Relaxed structures: I4/mmm Sr4As2O(101) on I-42d AgAlTe2(110)

4 cells of Sr4As2O(101) on 3 of AgAlTe2(110), with [11-1] along [1-10]; the film is strained by +2.5% and −4.1% in the plane and +0.2% along its normal. The learned potential PET-MAD placed the film on the substrate, for up to three pairs of terminations. DFT then relaxed up to 6 Å on each side of the interface, with the rest of the substrate held and the rest of the film rigid, and the same atoms of each slab alone.

The interface (27 Ag, 27 Al, 40 As, 20 O, 80 Sr and 54 Te atoms), relaxed in r2SCAN+rVV10:
248
Lattice="5.355 7.1874 0 -17.1475 7.1874 0 0 0 56" pbc="T T F"
Te 0.201 2.845 6.816
Te -9.445 10.032 6.816
Te -1.945 10.032 6.816
Te -12.382 6.29 7.463
Te -4.881 6.29 7.463
Te 2.62 6.29 7.463
Ag -0.341 0.499 8.084
Al -5.358 3.804 8.077
Al 2.142 3.804 8.077
Ag -9.988 7.686 8.084
Ag -2.487 7.686 8.084
Al -7.504 10.992 8.077
Ag -8.157 3.458 9.365
Ag -0.656 3.458 9.365
Ag -10.303 10.646 9.365
Te -3.524 2.705 9.553
Al -13.413 7.269 9.641
Al -5.912 7.269 9.641
Al 1.588 7.269 9.641
Te -13.17 9.892 9.553
Te -5.669 9.892 9.553
Te -8.35 6.293 9.788
Te -0.849 6.293 9.788
Te -10.496 13.481 9.788
Te -12.137 6.362 11.777
Te -4.636 6.362 11.777
Te 2.865 6.362 11.777
Al 0 0 11.867
Ag -4.823 3.594 11.867
Ag 2.677 3.594 11.867
Al -9.647 7.187 11.867
Al -2.146 7.187 11.867
Ag -6.969 10.781 11.867
Te 0.079 2.622 11.958
Te -9.568 9.81 11.958
Te -2.067 9.81 11.958
Te -8.495 6.216 14.017
Te -0.994 6.216 14.017
Te -10.641 13.403 14.017
Al -8.574 3.594 14.108
Al -1.073 3.594 14.108
Ag -13.397 7.187 14.108
Ag -5.896 7.187 14.108
Ag 1.605 7.187 14.108
Al -10.72 10.781 14.108
Te -3.563 2.768 14.199
Te -13.21 9.956 14.199
Te -5.709 9.956 14.199
Ag 0 0 16.349
Te 0.187 2.768 16.258
Al -4.823 3.594 16.349
Al 2.677 3.594 16.349
Ag -9.647 7.187 16.349
Ag -2.146 7.187 16.349
Te -9.459 9.956 16.258
Te -1.959 9.956 16.258
Al -6.969 10.781 16.349
Te -12.246 6.216 16.44
Te -4.745 6.216 16.44
Te 2.756 6.216 16.44
Te -3.672 2.622 18.499
Te -13.319 9.81 18.499
Te -5.818 9.81 18.499
Ag -8.574 3.594 18.59
Ag -1.073 3.594 18.59
Al -13.397 7.187 18.59
Al -5.896 7.187 18.59
Al 1.605 7.187 18.59
Ag -10.72 10.781 18.59
Te -8.387 6.362 18.68
Te -0.886 6.362 18.68
Te -10.532 13.549 18.68
Te 2.973 6.302 20.646
Te -12.135 6.224 20.695
Te -4.646 6.369 20.716
Al -17.087 7.22 20.809
Al -9.72 7.2 20.787
Te -9.558 9.803 20.846
Te 0.161 2.644 20.885
Al -2.106 7.161 20.859
Ag -4.837 3.554 21.031
Te -2.145 9.816 21.002
Ag -6.858 10.525 21.04
Ag -14.356 10.715 20.951
Ag -6.2 7.954 22.46
Te -0.746 6.106 22.889
Te -10.47 13.431 22.861
Te -8.547 6.353 22.986
Al -10.749 10.84 22.95
Te -3.387 2.342 23.134
Al -1.01 3.471 23.077
Ag -13.091 7.135 23.119
Al -8.692 3.693 23.158
Ag 2.083 6.545 23.22
Te -13.186 9.917 23.324
Te -5.829 10.414 23.641
Al -5.114 4.115 23.811
Ag -2.409 7.772 24.315
Te -4.798 6.511 24.547
Ag 4.837 7.131 24.635
Ag -10.552 7.308 24.684
Te -9.41 10.002 24.981
Te -7.102 3.075 25.214
Te 0.063 2.591 25.284
Al -14.567 10.565 25.602
Te 2.706 5.978 25.785
Te -12.902 6.453 25.832
Al -7.24 11.087 26.179
Sr -7.595 7.5 26.504
Sr -0.257 6.853 26.905
O -14.074 9.816 27.065
Sr -11.678 9.416 27.198
O -1.548 4.916 27.485
Sr -3.679 5.856 27.461
O -9.752 7.879 27.528
O -6.104 6.156 27.678
Sr -1.962 2.538 28.222
As -6.446 10.195 28.192
Sr -15.096 7.77 28.327
Sr -10.78 6.084 28.588
Sr -6.819 4.195 28.665
As -2.339 8.338 29.075
As -10.901 12.074 29.054
Sr -14.055 11.296 29.185
As 1.824 6.982 29.284
Sr -9.278 9.303 29.404
Sr -5.5 7.531 29.508
Sr -0.961 5.401 29.727
As 0.363 2.553 30.331
As -4.092 4.433 30.317
As -12.568 7.992 30.27
As -8.339 6.207 30.617
Sr 4.481 6.895 31.189
Sr 0.263 8.82 31.178
Sr -8.538 12.415 31.312
Sr -4.014 10.485 31.409
Sr -11.589 10.572 31.729
O -5.076 8.247 31.847
O -9.238 10.011 31.812
O -13.623 11.71 31.825
Sr -3.01 7.01 31.882
Sr 1.329 5.256 31.999
O -0.971 5.872 32.106
Sr -7.329 8.755 32.177
Sr -1.88 3.567 32.783
Sr -6.166 5.364 32.783
Sr -10.453 7.16 32.783
Sr -14.74 8.957 32.783
As 2.391 7.914 33.652
As -1.896 9.711 33.652
As -6.183 11.508 33.652
As -10.47 13.305 33.652
Sr 3.701 5.002 34.296
Sr -0.586 6.799 34.296
Sr -4.873 8.596 34.296
Sr -9.159 10.393 34.296
As 0.729 3.884 34.941
As -3.558 5.681 34.941
As -7.845 7.477 34.941
As -12.132 9.274 34.941
Sr -0.359 1.045 35.811
Sr -4.646 2.842 35.811
Sr -8.933 4.639 35.811
Sr -13.22 6.435 35.811
O 3.962 5.657 36.62
Sr 1.817 6.553 36.62
O -0.325 7.454 36.62
Sr -2.47 8.35 36.62
O -4.612 9.251 36.62
Sr -6.756 10.147 36.62
O -8.899 11.048 36.62
Sr -11.043 11.944 36.62
Sr -1.359 4.876 37.432
Sr -5.646 6.673 37.432
Sr -9.933 8.47 37.432
Sr -14.22 10.267 37.432
As -2.444 2.037 38.301
As -6.731 3.833 38.301
As -11.018 5.63 38.301
As -15.305 7.427 38.301
Sr 4.221 6.311 38.945
Sr -0.066 8.108 38.945
Sr -4.352 9.905 38.945
Sr -8.639 11.702 38.945
As 1.249 5.193 39.59
As -3.038 6.99 39.59
As -7.325 8.787 39.59
As -11.612 10.584 39.59
Sr 0.161 2.354 40.46
Sr -4.126 4.151 40.46
Sr -8.413 5.948 40.46
Sr -12.7 7.745 40.46
O 4.482 6.967 41.269
Sr 2.337 7.863 41.269
O 0.195 8.763 41.269
Sr -1.95 9.66 41.269
O -4.091 10.56 41.269
Sr -6.236 11.456 41.269
O -8.378 12.357 41.269
Sr -10.523 13.253 41.269
Sr -0.839 6.186 42.081
Sr -5.126 7.982 42.081
Sr -9.413 9.779 42.081
Sr -13.7 11.576 42.081
As -1.924 3.346 42.95
As -6.211 5.143 42.95
As -10.498 6.94 42.95
As -14.785 8.736 42.95
Sr -0.614 0.433 43.594
Sr -4.901 2.23 43.594
Sr -9.187 4.027 43.594
Sr -13.474 5.824 43.594
As 1.769 6.503 44.239
As -2.518 8.299 44.239
As -6.805 10.096 44.239
As -11.092 11.893 44.239
Sr 0.628 3.542 45.154
Sr -3.659 5.339 45.154
Sr -7.945 7.136 45.154
Sr -12.232 8.933 45.154
Sr -2.507 1.963 45.93
Sr -6.794 3.76 45.93
Sr -11.081 5.557 45.93
Sr -15.368 7.354 45.93
O -0.276 1.274 45.952
O -4.563 3.071 45.952
O -8.85 4.868 45.952
O -13.137 6.665 45.952
Sr 3.918 5.582 46.544
Sr -0.369 7.379 46.544
Sr -4.656 9.175 46.544
Sr -8.943 10.972 46.544
As -1.476 4.574 47.719
As -5.763 6.371 47.719
As -10.05 8.168 47.719
As -14.337 9.964 47.719
Sr -0.215 1.399 48.48
Sr -4.502 3.196 48.48
Sr -8.789 4.993 48.48
Sr -13.076 6.79 48.48
As 2.202 7.589 48.477
As -2.085 9.386 48.477
As -6.372 11.183 48.477
As -10.659 12.98 48.477
Sr 1.19 4.978 49.232
Sr -3.096 6.775 49.232
Sr -7.383 8.572 49.232
Sr -11.67 10.369 49.232

The strained slab of I4/mmm Sr4As2O(101) alone (40 As, 20 O and 80 Sr atoms), relaxed in r2SCAN+rVV10:
140
Lattice="5.355 7.1874 0 -17.1475 7.1874 0 0 0 35.84" pbc="T T F"
Sr 0.846 4.195 6.94
Sr -3.44 5.991 6.94
Sr -7.727 7.787 6.941
Sr -12.015 9.584 6.941
O -1.57 4.43 7.104
O -5.856 6.227 7.104
O -10.143 8.024 7.104
O -14.431 9.821 7.104
Sr -2.388 2.434 8.214
Sr -6.675 4.231 8.214
Sr -10.962 6.028 8.214
Sr -15.25 7.825 8.214
As 1.861 6.673 8.873
As -2.428 8.471 8.873
As -6.713 10.267 8.873
As -11.001 12.064 8.873
Sr -1.085 5.631 9.283
Sr -5.371 7.427 9.284
Sr -9.658 9.225 9.283
Sr -13.945 11.022 9.283
As 0.195 2.61 9.956
As -4.092 4.406 9.956
As -8.379 6.203 9.955
As -12.666 8 9.955
Sr 4.458 6.976 10.885
Sr 0.171 8.774 10.885
Sr -4.116 10.572 10.884
Sr -8.403 12.369 10.884
Sr 1.269 5.252 11.684
O -0.965 5.931 11.715
Sr -3.018 7.05 11.684
O -5.253 7.726 11.716
Sr -7.305 8.846 11.684
O -9.539 9.522 11.716
Sr -11.592 10.642 11.683
O -13.825 11.322 11.715
Sr -1.904 3.586 12.477
Sr -6.191 5.383 12.477
Sr -10.478 7.18 12.477
Sr -14.765 8.977 12.477
As 2.366 7.934 13.347
As -1.921 9.731 13.347
As -6.207 11.528 13.347
As -10.494 13.325 13.347
Sr 3.677 5.022 13.99
Sr -0.61 6.819 13.99
Sr -4.897 8.615 13.99
Sr -9.184 10.412 13.99
As 0.704 3.903 14.636
As -3.583 5.7 14.636
As -7.87 7.497 14.636
As -12.156 9.294 14.636
Sr -0.384 1.065 15.505
Sr -4.67 2.861 15.505
Sr -8.957 4.658 15.505
Sr -13.244 6.455 15.505
O 3.937 5.677 16.315
Sr 1.793 6.573 16.314
O -0.349 7.474 16.315
Sr -2.494 8.37 16.314
O -4.636 9.271 16.315
Sr -6.781 10.167 16.314
O -8.923 11.068 16.315
Sr -11.068 11.964 16.314
Sr -1.384 4.896 17.126
Sr -5.671 6.693 17.126
Sr -9.958 8.489 17.126
Sr -14.245 10.286 17.126
As -2.469 2.056 17.996
As -6.755 3.853 17.996
As -11.042 5.65 17.996
As -15.329 7.447 17.996
Sr 4.197 6.331 18.639
Sr -0.09 8.128 18.639
Sr -4.377 9.925 18.639
Sr -8.664 11.722 18.639
As 1.224 5.213 19.285
As -3.062 7.01 19.285
As -7.349 8.806 19.285
As -11.636 10.603 19.285
Sr 0.136 2.374 20.155
Sr -4.15 4.171 20.155
Sr -8.437 5.968 20.155
Sr -12.724 7.765 20.155
O 4.458 6.986 20.964
Sr 2.313 7.883 20.963
O 0.171 8.783 20.964
Sr -1.974 9.679 20.963
O -4.116 10.58 20.964
Sr -6.261 11.476 20.963
O -8.403 12.377 20.964
Sr -10.548 13.273 20.963
Sr -0.864 6.205 21.775
Sr -5.151 8.002 21.775
Sr -9.438 9.799 21.775
Sr -13.725 11.596 21.775
As -1.948 3.366 22.645
As -6.235 5.163 22.645
As -10.522 6.959 22.645
As -14.809 8.756 22.645
Sr -0.638 0.453 23.288
Sr -4.925 2.25 23.288
Sr -9.212 4.047 23.288
Sr -13.499 5.844 23.288
As 1.744 6.522 23.934
As -2.542 8.319 23.934
As -6.829 10.116 23.934
As -11.116 11.913 23.934
Sr 0.604 3.562 24.848
Sr -3.683 5.359 24.848
Sr -7.97 7.156 24.848
Sr -12.257 8.953 24.848
O -0.301 1.294 25.646
Sr -2.532 1.983 25.624
O -4.588 3.091 25.646
Sr -6.819 3.78 25.624
O -8.875 4.888 25.646
Sr -11.105 5.577 25.624
O -13.162 6.684 25.646
Sr -15.392 7.373 25.624
Sr 3.893 5.602 26.239
Sr -0.394 7.398 26.239
Sr -4.681 9.195 26.239
Sr -8.968 10.992 26.239
As -1.501 4.593 27.413
As -5.788 6.39 27.413
As -10.075 8.187 27.413
As -14.362 9.984 27.413
Sr -0.24 1.419 28.174
Sr -4.527 3.216 28.174
Sr -8.813 5.013 28.174
Sr -13.1 6.81 28.174
As 2.178 7.609 28.172
As -2.109 9.406 28.172
As -6.396 11.203 28.172
As -10.683 12.999 28.172
Sr 1.166 4.998 28.926
Sr -3.121 6.795 28.926
Sr -7.408 8.592 28.926
Sr -11.695 10.389 28.926

The interface (27 Ag, 27 Al, 40 As, 20 O, 80 Sr and 54 Te atoms), relaxed in r2SCAN+rVV10:
248
Lattice="5.355 7.1874 0 -17.1475 7.1874 0 0 0 56" pbc="T T F"
Te 0.201 2.845 6.687
Te -9.445 10.032 6.687
Te -1.945 10.032 6.687
Te -12.382 6.29 7.334
Te -4.881 6.29 7.334
Te 2.62 6.29 7.334
Al -5.358 3.804 7.949
Al 2.142 3.804 7.949
Al -7.504 10.992 7.949
Ag -0.341 0.499 7.955
Ag -9.988 7.686 7.955
Ag -2.487 7.686 7.955
Ag -8.157 3.458 9.236
Ag -0.656 3.458 9.236
Ag -10.303 10.646 9.236
Te -3.524 2.705 9.425
Te -13.17 9.892 9.425
Te -5.669 9.892 9.425
Al -13.413 7.269 9.513
Al -5.912 7.269 9.513
Al 1.588 7.269 9.513
Te -8.35 6.293 9.66
Te -0.849 6.293 9.66
Te -10.496 13.481 9.66
Te -12.137 6.362 11.648
Te -4.636 6.362 11.648
Te 2.865 6.362 11.648
Al 0 0 11.739
Ag -4.823 3.594 11.739
Ag 2.677 3.594 11.739
Al -9.647 7.187 11.739
Al -2.146 7.187 11.739
Ag -6.969 10.781 11.739
Te 0.079 2.622 11.83
Te -9.568 9.81 11.83
Te -2.067 9.81 11.83
Te -8.495 6.216 13.889
Te -0.994 6.216 13.889
Te -10.641 13.403 13.889
Al -8.574 3.594 13.98
Al -1.073 3.594 13.98
Ag -13.397 7.187 13.98
Ag -5.896 7.187 13.98
Ag 1.605 7.187 13.98
Al -10.72 10.781 13.98
Te -3.563 2.768 14.071
Te -13.21 9.956 14.071
Te -5.709 9.956 14.071
Te 0.187 2.768 16.13
Te -9.459 9.956 16.13
Te -1.959 9.956 16.13
Ag 0 0 16.221
Al -4.823 3.594 16.221
Al 2.677 3.594 16.221
Ag -9.647 7.187 16.221
Ag -2.146 7.187 16.221
Al -6.969 10.781 16.221
Te -12.246 6.216 16.311
Te -4.745 6.216 16.311
Te 2.756 6.216 16.311
Te -3.672 2.622 18.37
Te -13.319 9.81 18.37
Te -5.818 9.81 18.37
Ag -8.574 3.594 18.461
Ag -1.073 3.594 18.461
Al -13.397 7.187 18.461
Al -5.896 7.187 18.461
Al 1.605 7.187 18.461
Ag -10.72 10.781 18.461
Te -8.387 6.362 18.552
Te -0.886 6.362 18.552
Te -10.532 13.549 18.552
Te -4.535 6.226 20.517
Te -12.064 6.273 20.497
Te 2.813 6.362 20.677
Al -9.624 7.208 20.671
Al -2.087 7.15 20.744
Al 5.306 7.182 20.667
Te -9.598 9.791 20.725
Te -1.936 9.802 20.737
Ag -7.015 10.702 20.714
Te -0.038 2.615 20.829
Ag 2.599 3.565 20.757
Ag -4.608 3.417 21.026
Al -8.577 3.78 22.689
Te -10.67 13.15 22.703
Te -0.803 6.15 22.826
Ag -5.816 7.002 22.771
Te -8.512 6.38 22.874
Ag -13.332 6.702 22.921
Te -5.605 9.875 22.924
Al -10.918 10.525 22.855
Te -13.305 9.512 22.968
Al -1.144 3.467 23.102
Ag 1.812 7.379 23.15
Te -3.686 2.956 23.653
Al -7.384 11.476 23.896
Ag 4.542 6.923 24.38
Ag -2.253 7.831 24.376
Te -9.362 10.058 24.929
Te 0.134 2.253 25.015
Te -7.504 3.356 25.032
Te 2.465 5.391 25.166
Te -12.061 6.259 25.33
Te -4.692 7.008 25.29
Al -14.384 9.855 25.404
Ag -9.269 7.096 25.562
Al -5.099 4.514 25.763
Sr -9.502 13.009 27.13
Sr -5.101 11.067 27.162
Sr 3.33 7.67 27.372
As -13.915 8.835 27.558
Sr -1.079 9.041 27.613
Sr -10.795 9.499 28.002
As -9.496 6.599 28.052
Sr -6.584 7.623 28.073
Sr 1.718 4.362 28.189
As -5.241 4.521 28.158
Sr -2.336 5.742 28.182
As -1.091 3.068 28.401
As -7.833 10.856 28.985
As -12.026 12.716 29.045
As 0.695 7.205 29.174
As -3.693 9.023 29.152
Sr -11.999 6.515 30.036
Sr 0.715 1.213 30.057
Sr -7.85 4.718 30.119
Sr -3.527 2.748 30.227
O -11.151 8.862 30.431
O -6.883 7.078 30.509
Sr -13.135 10.133 30.497
O 1.847 3.794 30.649
Sr -8.86 8.345 30.637
O -2.465 5.673 30.674
Sr -4.634 6.464 30.707
Sr -0.344 4.68 30.81
Sr -9.997 11.807 31.424
Sr 2.854 6.215 31.503
Sr -1.522 8.018 31.516
Sr -5.737 9.947 31.481
As -5.729 3.744 32.446
As -10.013 5.552 32.431
As -14.258 7.381 32.352
As -1.424 1.908 32.521
Sr 1.548 3.102 32.999
Sr -2.739 4.899 32.999
Sr -7.026 6.696 32.999
Sr -11.313 8.492 32.999
As 0.233 6.017 33.644
As -4.054 7.814 33.644
As -8.341 9.611 33.644
As -12.627 11.408 33.644
Sr 1.321 8.856 34.514
Sr -2.966 10.653 34.514
Sr -7.253 12.449 34.514
Sr -11.54 14.246 34.514
O 1.287 2.447 35.323
Sr -0.855 3.347 35.323
O -3 4.243 35.323
Sr -5.142 5.144 35.323
O -7.287 6.04 35.323
Sr -9.429 6.941 35.323
O -11.574 7.837 35.323
Sr -13.716 8.738 35.323
Sr 2.321 5.024 36.135
Sr -1.966 6.821 36.135
Sr -6.252 8.618 36.135
Sr -10.539 10.415 36.135
As 3.406 7.864 37.004
As -0.881 9.661 37.004
As -5.168 11.458 37.004
As -9.455 13.255 37.004
Sr 1.028 1.792 37.648
Sr -3.259 3.589 37.648
Sr -7.546 5.386 37.648
Sr -11.833 7.183 37.648
As -0.287 4.708 38.293
As -4.574 6.504 38.293
As -8.861 8.301 38.293
As -13.148 10.098 38.293
Sr 0.801 7.546 39.163
Sr -3.486 9.343 39.163
Sr -7.773 11.14 39.163
Sr -12.06 12.937 39.163
O 0.767 1.137 39.972
Sr -1.375 2.038 39.972
O -3.52 2.934 39.972
Sr -5.662 3.835 39.972
O -7.807 4.731 39.972
Sr -9.949 5.631 39.972
O -12.094 6.528 39.972
Sr -14.236 7.428 39.972
Sr 1.801 3.715 40.784
Sr -2.486 5.512 40.784
Sr -6.772 7.309 40.784
Sr -11.059 9.106 40.784
As 2.886 6.555 41.653
As -1.401 8.351 41.653
As -5.688 10.148 41.653
As -9.975 11.945 41.653
Sr -3.779 2.28 42.297
Sr -8.066 4.077 42.297
Sr -12.353 5.874 42.297
Sr -16.64 7.67 42.297
As -0.807 3.398 42.942
As -5.094 5.195 42.942
As -9.381 6.992 42.942
As -13.668 8.789 42.942
Sr 0.281 6.237 43.812
Sr -4.006 8.034 43.812
Sr -8.293 9.831 43.812
Sr -12.58 11.627 43.812
Sr 3.453 7.898 44.602
O 1.217 8.575 44.555
Sr -0.834 9.695 44.602
O -3.07 10.372 44.555
Sr -5.121 11.492 44.602
O -7.357 12.169 44.555
Sr -9.408 13.289 44.602
O -11.644 13.966 44.555
Sr 1.29 2.452 45.402
Sr -2.997 4.249 45.402
Sr -7.284 6.046 45.402
Sr -11.571 7.843 45.402
As 2.378 5.262 46.324
As -1.909 7.059 46.324
As -6.196 8.856 46.324
As -10.483 10.653 46.324
Sr 1.107 8.283 46.992
Sr -3.18 10.079 46.992
Sr -7.467 11.876 46.992
Sr -11.754 13.673 46.992
As -1.299 2.143 47.401
As -5.586 3.94 47.401
As -9.873 5.737 47.401
As -14.16 7.534 47.401
Sr -0.197 5.111 48.111
Sr -4.484 6.908 48.111
Sr -8.771 8.705 48.111
Sr -13.057 10.502 48.111
O 0.634 7.123 49.157
O -3.653 8.92 49.157
O -7.939 10.717 49.157
O -12.226 12.514 49.157
Sr 3.055 6.892 49.373
Sr -1.232 8.689 49.373
Sr -5.519 10.486 49.373
Sr -9.806 12.282 49.373

The strained slab of I4/mmm Sr4As2O(101) alone (40 As, 20 O and 80 Sr atoms), relaxed in r2SCAN+rVV10:
140
Lattice="5.355 7.1874 0 -17.1475 7.1874 0 0 0 35.84" pbc="T T F"
Sr 3.352 7.61 6.941
Sr -0.935 9.407 6.941
Sr -5.222 11.204 6.941
Sr -9.509 13.001 6.941
As -0.994 3.035 7.679
Sr 1.941 4.038 7.686
As -5.281 4.832 7.679
Sr -2.346 5.835 7.686
As -9.568 6.629 7.679
Sr -6.633 7.632 7.686
As -13.855 8.426 7.679
Sr -10.92 9.429 7.686
As 0.681 7.212 8.422
As -3.606 9.009 8.422
As -7.893 10.806 8.422
As -12.18 12.603 8.422
Sr 0.723 1.036 9.617
Sr -3.564 2.833 9.617
Sr -7.851 4.63 9.617
Sr -12.138 6.427 9.617
O 1.879 3.913 10.188
Sr -0.349 4.604 10.217
O -2.408 5.71 10.188
Sr -4.636 6.401 10.217
O -6.695 7.506 10.188
Sr -8.923 8.198 10.217
O -10.982 9.303 10.188
Sr -13.21 9.995 10.217
Sr 2.791 6.19 11.001
Sr -1.496 7.987 11.001
Sr -5.783 9.784 11.001
Sr -10.07 11.58 11.001
As -1.435 1.928 11.972
As -5.721 3.725 11.972
As -10.008 5.522 11.972
As -14.295 7.318 11.972
Sr 1.552 3.103 12.541
Sr -2.735 4.9 12.541
Sr -7.021 6.697 12.541
Sr -11.308 8.493 12.541
As 0.238 6.018 13.186
As -4.049 7.815 13.186
As -8.336 9.612 13.186
As -12.623 11.409 13.186
Sr 1.326 8.857 14.056
Sr -2.961 10.654 14.056
Sr -7.248 12.45 14.056
Sr -11.535 14.247 14.056
O 1.291 2.448 14.865
Sr -0.851 3.348 14.865
O -2.995 4.244 14.865
Sr -5.138 5.145 14.865
O -7.282 6.041 14.865
Sr -9.424 6.942 14.865
O -11.569 7.838 14.865
Sr -13.711 8.739 14.865
Sr 2.326 5.026 15.677
Sr -1.961 6.822 15.677
Sr -6.248 8.619 15.677
Sr -10.534 10.416 15.677
As 3.411 7.865 16.546
As -0.876 9.662 16.546
As -5.163 11.459 16.546
As -9.45 13.256 16.546
Sr 1.032 1.794 17.19
Sr -3.255 3.59 17.19
Sr -7.542 5.387 17.19
Sr -11.828 7.184 17.19
As -0.282 4.709 17.835
As -4.569 6.505 17.835
As -8.856 8.302 17.835
As -13.143 10.099 17.835
Sr 0.805 7.547 18.705
Sr -3.481 9.344 18.705
Sr -7.768 11.141 18.705
Sr -12.055 12.938 18.705
O 0.771 1.138 19.514
Sr -1.371 2.039 19.514
O -3.516 2.935 19.514
Sr -5.658 3.836 19.514
O -7.802 4.732 19.514
Sr -9.944 5.632 19.514
O -12.089 6.529 19.514
Sr -14.231 7.429 19.514
Sr 1.806 3.716 20.326
Sr -2.481 5.513 20.326
Sr -6.768 7.31 20.326
Sr -11.055 9.107 20.326
As 2.89 6.556 21.195
As -1.396 8.352 21.195
As -5.683 10.149 21.195
As -9.97 11.946 21.195
Sr -3.775 2.281 21.839
Sr -8.062 4.078 21.839
Sr -12.348 5.875 21.839
Sr -16.635 7.671 21.839
As -0.802 3.399 22.484
As -5.089 5.196 22.484
As -9.376 6.993 22.484
As -13.663 8.79 22.484
Sr 0.285 6.238 23.354
Sr -4.001 8.035 23.354
Sr -8.288 9.832 23.354
Sr -12.575 11.628 23.354
Sr 3.457 7.899 24.144
O 1.222 8.576 24.097
Sr -0.829 9.696 24.144
O -3.065 10.373 24.097
Sr -5.116 11.493 24.144
O -7.352 12.17 24.097
Sr -9.403 13.29 24.144
O -11.639 13.967 24.097
Sr 1.295 2.453 24.944
Sr -2.992 4.25 24.944
Sr -7.279 6.047 24.944
Sr -11.566 7.844 24.944
As 2.382 5.263 25.867
As -1.905 7.06 25.867
As -6.191 8.857 25.867
As -10.478 10.654 25.867
Sr 1.111 8.284 26.534
Sr -3.176 10.08 26.534
Sr -7.462 11.877 26.534
Sr -11.749 13.674 26.534
As -1.295 2.144 26.943
As -5.582 3.941 26.943
As -9.868 5.738 26.943
As -14.155 7.535 26.943
Sr -0.192 5.112 27.653
Sr -4.479 6.909 27.653
Sr -8.766 8.706 27.653
Sr -13.053 10.503 27.653
O 0.639 7.124 28.699
O -3.648 8.921 28.699
O -7.935 10.718 28.699
O -12.222 12.515 28.699
Sr 3.059 6.893 28.916
Sr -1.227 8.69 28.916
Sr -5.514 10.487 28.916
Sr -9.801 12.284 28.916
